Relaxed point defects in Ta2CN (P4/mmm)

Each is one defect in a periodic cell, named by the atoms that it adds and removes. Nearby atoms may have rearranged, and its site needn't be the most stable one. Unless it was free, the lattice is the bulk crystal's, which may come from another functional.

One interstitial He atom (C4HeN4Ta8), relaxed in r2SCAN with the lattice free:
17
Lattice="0 6.2998 0.0009 -3.2046 3.1494 -4.4831 -3.2046 -3.1494 4.4831" pbc="T T T"
Ta -3.202 6.503 -4.463
Ta -3.202 9.159 -4.463
He -3.202 4.683 -3.596
C -3.202 3.092 -2.16
C -3.202 6.27 -2.159
Ta -4.795 7.832 -2.189
Ta -1.609 7.832 -2.189
Ta -4.861 4.679 -1.992
Ta -1.543 4.679 -1.992
Ta -3.202 -0.03 0.048
N -4.665 1.53 0.02
N -1.739 1.53 0.02
Ta -3.202 3.091 0.049
N -4.696 4.681 0.148
N -1.708 4.681 0.148
C -3.202 -0.061 2.293
C -3.202 3.123 2.294

One interstitial H atom (C4HN4Ta8), relaxed in r2SCAN with the lattice free:
17
Lattice="6.234 -0.0002 0 3.1175 3.1983 4.4305 -3.1175 -3.1983 4.4305" pbc="T T T"
C -0.015 -0.036 2.214
C 3.087 -0.036 2.214
Ta 4.656 1.54 2.168
Ta 1.534 -1.587 2.264
Ta 1.538 1.515 2.264
N -1.582 -1.76 4.444
Ta 3.25 -0.035 4.423
Ta 6.056 -0.037 4.423
N 4.655 1.688 4.444
Ta 6.325 3.163 4.428
Ta 9.216 3.161 4.428
N 1.537 -1.437 4.47
N 1.535 1.365 4.47
C 0.019 -0.037 6.597
C 3.053 -0.036 6.597
Ta 7.768 1.586 6.598
H 4.653 -0.036 7.822

Cu in place of one Ta atom (C17CuN17Ta33), relaxed in r2SCAN:
68
Lattice="-3.1295 0 -8.869 -9.3884 -3.1295 0 -6.2589 6.2589 4.4345" pbc="T T T"
Ta -10.961 -1.584 -6.657
C -12.518 0.005 -6.659
C -9.402 -0.005 -6.665
C -3.134 -0.003 -6.657
Ta -7.822 1.556 -6.66
Ta -4.704 1.552 -6.688
Ta -7.833 -1.564 -6.624
C -15.645 0.005 -6.638
C -6.276 -0.009 -6.64
Ta -15.582 3.129 -4.452
N -7.766 -1.602 -4.422
N -10.994 -1.432 -4.431
Ta -9.34 -0.083 -4.442
Ta -2.942 0.027 -4.393
Ta -12.553 0.111 -4.434
Ta -6.27 0.14 -4.416
N -14.197 1.494 -4.433
N -4.556 1.535 -4.441
N -10.924 1.551 -4.438
N -7.97 1.575 -4.435
Ta -6.291 2.945 -4.424
Ta -12.58 3.081 -4.431
Ta -9.496 3.183 -4.444
N -7.768 4.593 -4.43
N -11.002 4.66 -4.445
Cu -18.478 3.129 -4.325
Ta -10.942 -1.579 -2.194
Ta -7.871 -1.592 -2.208
C -12.514 0.001 -2.211
C -9.395 0.02 -2.223
C -6.265 -0.026 -2.214
C -3.151 -0.006 -2.194
Ta -14.068 1.582 -2.202
Ta -10.963 1.591 -2.216
Ta -7.797 1.57 -2.213
Ta -4.703 1.565 -2.232
C -15.638 3.131 -2.238
C -12.527 3.148 -2.228
C -9.376 3.137 -2.213
C -6.248 3.153 -2.221
Ta -10.954 4.707 -2.201
Ta -7.817 4.71 -2.233
N -11.01 -1.514 -0.011
N -7.718 -1.479 -0.002
N -4.703 -1.513 -0.004
Ta -9.361 -0.079 -0.013
Ta -3.028 -0.04 0.014
Ta -12.557 0.075 0.018
Ta -6.21 0.164 -0.013
N -10.932 1.454 0.009
N -14.161 1.617 0
N -7.935 1.571 -0.01
N -4.55 1.581 -0.005
Ta -6.256 2.997 -0.019
Ta -12.413 3.103 -0.027
Ta -9.558 3.101 0.034
Ta -15.767 3.176 -0.027
N -7.827 4.571 -0.019
N -10.936 4.828 -0.006
Ta -10.948 1.581 2.231
Ta -7.813 1.58 2.197
C -12.532 3.131 2.2
C -9.365 3.147 2.233
C -6.248 3.141 2.207
Ta -10.976 4.665 2.18
Ta -7.792 4.745 2.176
Ta -14.078 1.579 2.256
C -15.644 3.13 2.281

Cu in place of one C atom (C16CuN17Ta34), relaxed in r2SCAN:
68
Lattice="-3.1295 0 -8.869 -9.3884 -3.1295 0 -6.2589 6.2589 4.4345" pbc="T T T"
Ta -10.835 -1.445 -6.692
C -12.521 -0.006 -6.662
C -6.244 0.009 -6.664
Ta -7.84 1.539 -6.651
Ta -7.805 -1.552 -6.644
C -9.352 0.032 -6.64
Cu -3.122 0.006 -6.641
Ta -4.804 1.676 -6.613
Ta -6.413 0.019 -4.466
Ta -6.16 3.269 -4.457
N -7.893 4.689 -4.451
N -7.831 -1.668 -4.43
N -10.953 -1.479 -4.44
Ta -12.555 -0.021 -4.427
Ta -9.285 0.048 -4.418
N -4.73 1.53 -4.418
N -13.923 1.622 -4.444
N -10.978 1.558 -4.438
N -7.734 1.677 -4.413
Ta -15.61 2.981 -4.416
Ta -9.344 3.042 -4.419
Ta -12.486 3.257 -4.443
N -10.859 4.644 -4.431
Ta -3.073 -0.036 -4.245
Ta -7.707 4.579 -2.254
Ta -10.972 -1.576 -2.207
Ta -7.82 -1.535 -2.202
C -12.518 -0.006 -2.204
C -9.419 -0.016 -2.22
C -6.242 -0.002 -2.22
Ta -7.844 1.535 -2.192
Ta -14.073 1.579 -2.229
Ta -10.956 1.553 -2.204
Ta -4.698 1.571 -2.24
C -15.643 3.143 -2.215
C -12.544 3.103 -2.23
C -9.391 3.126 -2.211
C -6.224 3.084 -2.223
C -3.152 0.016 -2.124
Ta -11.056 4.594 -2.146
Ta -0.101 0.004 -0.171
N -7.78 -1.699 -0.012
N -4.775 -1.554 -0.003
N -10.948 -1.499 0.015
Ta -3.063 -0.086 0.001
Ta -9.203 -0.001 -0.026
Ta -6.367 0.027 0.007
Ta -12.497 0.124 0.004
N -10.812 1.537 0.01
N -4.653 1.538 0.009
N -14.179 1.591 -0.005
N -7.866 1.686 0.001
Ta -12.5 2.999 0.003
Ta -15.809 3.146 -0.008
Ta -6.223 3.073 0.005
Ta -9.442 3.246 0.007
N -7.798 4.625 -0.013
N -11.05 4.745 0.022
C -15.62 3.136 2.135
Ta -14.066 1.569 2.23
Ta -10.958 1.559 2.209
Ta -7.831 1.566 2.207
C -12.515 3.144 2.222
C -9.379 3.125 2.224
C -6.263 3.137 2.218
C -3.185 3.142 2.204
Ta -10.939 4.689 2.208
Ta -7.824 4.706 2.205

Cu in place of one N atom (C17CuN16Ta34), relaxed in r2SCAN:
68
Lattice="-3.1295 0 -8.869 -9.3884 -3.1295 0 -6.2589 6.2589 4.4345" pbc="T T T"
C -6.283 0.013 -6.674
Ta -7.784 -1.551 -6.629
C -12.527 -0.007 -6.641
C -9.387 -0.002 -6.65
C -3.127 -0.006 -6.628
Ta -4.732 1.541 -6.625
Ta -7.84 1.579 -6.626
Ta -10.957 -1.559 -6.505
N -7.854 -1.447 -4.489
Ta -6.103 -0.004 -4.478
N -10.952 1.677 -4.461
N -10.923 -1.683 -4.38
Ta -12.359 0.031 -4.414
Ta -3.285 0.004 -4.391
Ta -9.488 0.059 -4.42
N -13.98 1.504 -4.434
N -7.771 1.51 -4.409
N -4.685 1.713 -4.44
Ta -15.66 2.895 -4.421
Ta -9.315 3.084 -4.432
Ta -12.558 3.156 -4.432
Ta -6.303 3.213 -4.431
N -14.091 4.616 -4.443
N -10.977 4.603 -4.427
N -7.971 4.725 -4.429
Ta -7.82 -1.57 -2.364
Ta -4.679 1.552 -2.256
Ta -7.81 4.683 -2.255
Ta -10.993 -1.579 -2.24
C -12.525 0.005 -2.21
C -9.391 -0.005 -2.22
C -6.262 0.006 -2.241
C -3.105 -0.013 -2.195
Ta -14.082 1.567 -2.214
Ta -10.954 1.563 -2.22
Ta -7.837 1.576 -2.18
C -15.645 3.134 -2.214
C -12.511 3.124 -2.225
C -9.401 3.147 -2.222
C -6.246 3.112 -2.213
Ta -10.968 4.707 -2.179
Cu -7.824 -1.565 0
N -10.945 -1.486 0.008
Ta -12.478 -0.027 -0.002
Ta -6.036 0.01 -0.008
Ta -3.129 0 0
Ta -0.223 -0.01 0.008
Ta -9.376 0.234 -0.014
N -14.084 1.453 0.026
N -7.677 1.534 -0.005
N -11.056 1.625 0
N -4.671 1.656 -0.008
Ta -9.344 3.046 -0.004
Ta -15.548 3.071 -0.014
Ta -12.677 3.098 -0.021
Ta -6.333 3.175 -0.003
N -10.963 4.546 0.005
N -7.876 4.749 -0.026
C -12.514 -0.003 2.213
Ta -10.953 1.565 2.217
Ta -7.845 1.58 2.164
C -15.648 3.131 2.215
C -12.509 3.136 2.207
C -9.393 3.133 2.222
C -6.259 3.129 2.217
Ta -10.915 4.718 2.191
Ta -7.807 4.68 2.192
Ta -14.062 1.55 2.27
